Relaxed structures: Fm-3m BaF2(110) on I-42d AgAlTe2(110)

2 cells of BaF2(110) on 1 of AgAlTe2(110), with [1-12] along [1-11]; the film is strained by +3.0% and −2.3% in the plane and −0.1% along its normal. The learned potential PET-MAD placed the film on the substrate, for up to three pairs of terminations. DFT then relaxed up to 6 Å on each side of the interface, with the rest of the substrate held and the rest of the film rigid, and the same atoms of each slab alone.

The interface (9 Ag, 9 Al, 18 Ba, 36 F and 18 Te atoms), relaxed in r2SCAN+rVV10:
90
Lattice="7.5008 0 0 -2.1458 7.1874 0 0 0 51.84" pbc="T T F"
Te 0.201 2.845 6.657
Te 2.62 6.291 7.304
Ag 7.16 0.499 7.925
Al 2.142 3.804 7.918
Ag -0.656 3.458 9.206
Te 3.977 2.705 9.394
Al 3.734 0.082 9.482
Te -0.849 6.293 9.629
Te 2.865 6.362 11.618
Al 0 0 11.709
Ag 2.677 3.594 11.709
Te 0.079 2.622 11.8
Ag 3.75 0 13.949
Al -1.073 3.594 13.949
Te -0.994 6.216 13.858
Te 3.938 2.768 14.04
Te 0.187 2.768 16.099
Ag 0 0 16.19
Al 2.677 3.594 16.19
Te 2.756 6.216 16.281
Te 3.829 2.622 18.34
Al 3.75 0 18.431
Ag -1.073 3.594 18.431
Te -0.886 6.362 18.522
Ag 2.612 3.594 20.63
Te 2.875 6.362 20.599
Al -2.123 7.173 20.678
Te 0.016 2.611 20.791
Te -0.831 6.195 22.757
Al 6.305 3.585 22.911
Te 3.818 2.739 22.982
Ag 1.935 7.121 23.134
Ag 6.992 0.103 24.433
Al 2.456 3.683 25.027
Te -0.036 2.779 25.114
Te 2.702 6.167 25.617
F 3.099 2.873 26.408
Ba 2.537 0.534 27.839
Ba 5.342 4.353 27.807
F -2.036 6.941 27.932
F 0.254 5.146 27.959
F 4.414 2.109 28.663
Ba 6.258 0.725 29.913
F 1.369 1.605 29.906
F 4.024 5.161 29.89
F -0.951 3.414 29.976
Ba 1.532 4.245 29.992
F 1.62 6.859 29.987
Ba 2.571 0.678 32.114
F 5.097 1.592 32.144
Ba 5.253 4.274 32.106
F 0.298 5.168 32.117
F 5.382 6.968 32.087
F 2.734 3.356 32.153
Ba 6.324 0.679 34.297
F 1.353 1.59 34.296
F 6.473 3.363 34.296
Ba 1.5 4.272 34.297
F 4.03 5.183 34.296
F 1.649 6.956 34.296
Ba 2.573 0.679 36.471
F 5.103 1.59 36.471
F 2.722 3.363 36.47
Ba 5.251 4.272 36.471
F 0.28 5.183 36.471
F 5.4 6.956 36.47
Ba 6.324 0.679 38.645
F 1.353 1.59 38.645
F 6.473 3.363 38.645
Ba 1.5 4.272 38.645
F 4.03 5.183 38.645
F 1.649 6.956 38.645
Ba 2.573 0.678 40.809
F 5.11 1.584 40.84
F 2.721 3.366 40.839
Ba 5.251 4.271 40.809
F 0.287 5.177 40.84
F 5.398 6.96 40.839
F 1.365 1.579 43.008
F 6.463 3.371 43.006
F 4.042 5.173 43.008
F 1.64 6.964 43.006
Ba 6.323 0.676 43.074
Ba 1.5 4.27 43.074
Ba 2.574 0.675 45.054
F 5.024 1.646 45.124
F 2.809 3.298 45.12
Ba 5.251 4.269 45.054
F 0.2 5.24 45.124
F -2.014 6.892 45.12

The strained slab of Fm-3m BaF2(110) alone (18 Ba and 36 F atoms), relaxed in r2SCAN+rVV10:
54
Lattice="7.5008 0 0 -2.1458 7.1874 0 0 0 30.72" pbc="T T F"
F 5.046 1.647 6.719
F 2.807 3.313 6.718
F 0.223 5.239 6.718
F -2.015 6.907 6.72
Ba 2.587 0.683 6.774
Ba 5.264 4.276 6.774
Ba 6.337 0.683 8.77
F 1.377 1.585 8.83
F 6.475 3.376 8.83
Ba 1.514 4.277 8.769
F 4.054 5.178 8.83
F 1.652 6.97 8.83
Ba 2.586 0.683 11.026
F 5.12 1.591 11.001
F 2.732 3.37 11.002
Ba 5.264 4.277 11.026
F 0.297 5.185 11.001
F 5.41 6.964 11.002
Ba 6.337 0.684 13.188
F 1.366 1.595 13.187
F 6.486 3.368 13.187
Ba 1.513 4.278 13.188
F 4.043 5.189 13.187
F 1.662 6.962 13.187
Ba 2.586 0.684 15.362
F 5.116 1.595 15.362
F 2.735 3.368 15.361
Ba 5.264 4.278 15.362
F 0.293 5.189 15.362
F 5.412 6.962 15.361
Ba 6.337 0.684 17.536
F 1.366 1.595 17.536
F 6.486 3.368 17.536
Ba 1.513 4.278 17.536
F 4.043 5.189 17.536
F 1.662 6.962 17.536
Ba 2.586 0.683 19.7
F 5.123 1.589 19.731
F 2.734 3.371 19.73
Ba 5.264 4.277 19.7
F 0.3 5.183 19.731
F 5.411 6.965 19.73
F 1.378 1.584 21.899
F 6.476 3.376 21.897
F 4.055 5.178 21.899
F 1.653 6.97 21.897
Ba 6.336 0.681 21.965
Ba 1.513 4.275 21.965
Ba 2.586 0.681 23.945
Ba 5.264 4.274 23.945
F 5.037 1.651 24.015
F 2.822 3.303 24.011
F 0.213 5.245 24.015
F -2.001 6.897 24.011
